Crystal record: RbInHf2O6 (P4/mmm)

RbInHf2O6 was built from RbAlHf2O6 (P4/mmm; itself a randomly generated crystal) by replacing Al by In.

Method
PBEsol: plane-wave DFT (VASP), gave the structure
HSE06: hybrid DFT (VASP), at the PBEsol geometry
MACE-MPA-0: machine-learned potential, relaxed for itself

Computing times, on virtual CPUs of a shared Intel Xeon server
Method | k-points | One run
PBEsol (VASP) | 4×4×6 | 94 s on 1 CPU
r2SCAN (VASP) | 4×4×6 | 4.8 min on 1 CPU
HSE06 (VASP) | 3×3×4 | 6.6 min on 8 CPUs
MACE-MPA-0 | n/a | under 1 s on 1 CPU
One run is the wall time to compute the 10-atom cell from scratch, at fixed geometry with those k-points, plus any analysis of its bands, orbitals and charges, which differs between methods.

A machine-learned potential finds that this structure, once disturbed, distorts and gains at least 77 meV per atom.

Structure
The crystal is tetragonal (P4/mmm). Its primitive cell in extended XYZ format, in Å:
10
Lattice="6.0598 0 0 0 6.0598 0 0 0 4.0398" pbc="T T T"
O 3.03 0 2.02
O 4.588 1.472 0
O 1.472 4.588 0
O 0 3.03 2.02
O 1.472 1.472 0
O 4.588 4.588 0
In 0 0 0
Rb 3.03 3.03 2.02
Hf 0 3.03 0
Hf 3.03 0 0

Hf has 6 O at 2.02 to 2.14 Å; In has 4 O at 2.08 Å.

Stability
At 0 K, PBEsol finds it unstable, with imaginary vibration at the zone centre (down to 61i cm⁻¹).

Properties
Band gap (eV): PBEsol gives 1.47, HSE06 gives 3.02
Formation energy (eV/atom): PBEsol gives −2.624, MACE-MPA-0 gives −2.724
Volume per atom (Å³): PBEsol gives 14.83, MACE-MPA-0 gives 15.37
Bulk modulus (GPa): PBEsol gives 146, MACE-MPA-0 gives 126
Harmonic-mean electron mass (m_e): PBEsol gives 0.435
Long-wavelength refractive index: PBEsol gives 2.09

In PBEsol the gap is indirect; the valence edge is mainly O p; the conduction edge is mainly In s and O p.